Relaxed crystal structures

Ag2HgSiSe2S2 (Pmn21), relaxed in r2SCAN:
{"group": "Pmn2_1", "cell": {"a": 7.798, "b": 7.18, "c": 6.863}, "sites": [["Ag", "4b", 0.2576, 0.3466, 0.005], ["Hg", "2a", 0, 0.873, -0.0244], ["Si", "2a", 0, 0.1807, 0.4651], ["Se", "2a", 0, 0.1956, 0.7981], ["Se", "2a", 0, 0.8789, 0.3622], ["S", "4b", 0.2248, 0.325, 0.3674]]}

BaGa2SiSe6 (P1), relaxed in HSEsol:
{"group": "P1", "cell": {"a": 6.381, "b": 6.482, "c": 6.631, "alpha": 98.94, "beta": 103.97, "gamma": 98.04}, "sites": [["Ba", "1a", 0, 0, 0], ["Ga", "1a", 0.5356, 0.3983, 0.8376], ["Ga", "1a", 0.7981, 0.5392, 0.4285], ["Si", "1a", 0.3801, 0.8296, 0.57], ["Se", "1a", 0.123, 0.6046, 0.3012], ["Se", "1a", 0.2426, 0.1347, 0.59], ["Se", "1a", 0.4375, 0.745, 0.8947], ["Se", "1a", 0.5753, 0.2595, 0.1535], ["Se", "1a", 0.6982, 0.8842, 0.4781], ["Se", "1a", 0.8848, 0.4533, 0.771]]}

CuGaSiSe4 (I-4), relaxed in r2SCAN:
{"group": "I-4", "cell": {"a": 5.63, "c": 10.279}, "sites": [["Cu", "2a", 0, 0, 0], ["Ga", "2b", 0, 0, 0.5], ["Si", "2c", 0, 0.5, 0.25], ["Se", "8g", 0.2454, 0.2527, 0.1344]]}
